Computed properties of RbTaSI3Cl (P1)

RbTaSI3Cl was modelled from RbTaSBr4 (C2; itself a constructed crystal) by replacing Br by Cl, then replacing 75% of the Cl by I in an ordered pattern.

We optimised the atoms and lattice with plane-wave PBEsol. We then ran the hybrid HSE06 and the hybrid DD-RSH-CAM on the result. For comparison we relaxed it with r2SCAN.

Computing times, on virtual CPUs of a shared AMD EPYC server
Method | k-points | One run
PBEsol | 6×6×4 | 1.9 min on 1 CPU
r2SCAN | 6×6×4 | 2.4 min on 1 CPU
HSE06 | 3×3×2 | 67 s on 1 CPU
DD-RSH-CAM | 3×3×2 | 1.7 min on 1 CPU
One run is the wall time to compute the 7-atom cell from scratch, at fixed geometry with those k-points, plus any analysis of its bands, orbitals and charges, which differs between methods. One run of DD-RSH-CAM leaves out the run for its permittivity.

The cell's proportions changed by 33% as it relaxed. Spin-orbit coupling is left out of the properties listed below, though the crystal holds I. The formation energy's elemental references include the I2 molecule and the S8 molecule. DD-RSH-CAM is a range-separated dielectric-dependent hybrid on PBE, with full exact exchange at short range and a share 1/ε∞ at long range. Its range is here the published mean, and isn't fitted. By the cell's electronic permittivity in r2SCAN, 1/ε∞ is 20.5%.

Triclinic, P1 (No. 1), with a = 4.830 Å, b = 7.276 Å, c = 7.747 Å, α = 103.9°, β = 90.3°, γ = 109.0°
S (0.024, 0, 0.493)
I (0.344, 0.697, 0.663), (0.640, 0.300, 0.322), (0.636, 0.282, 0.812)
Cl (0.380, 0.755, 0.213)
Rb (0.982, 0.968, 0.007)
Ta (0.570, 0.998, 0.490)

Ta has 1 Cl at 2.38, 3 I at 2.75 to 2.77 and 2 S at 2.19 to 2.64 Å.

Band gap (eV): PBEsol gives 1.36, HSE06 gives 2.23, r2SCAN gives 1.74, DD-RSH-CAM gives 2.85
Formation energy (eV/atom): PBEsol gives −1.124, r2SCAN gives −1.266
Volume per atom (Å³): PBEsol gives 35.55, r2SCAN gives 38.07
Mean static permittivity: PBEsol gives 9.2, r2SCAN gives 7.3
Bulk modulus (GPa): PBEsol gives 9, r2SCAN gives 7
Long-wavelength refractive index: PBEsol gives 2.33, r2SCAN gives 2.07

In PBEsol the gap is indirect; the valence edge is mainly I p; the conduction edge is mainly Ta d.

At 0 K, PBEsol finds no imaginary vibration at the zone centre.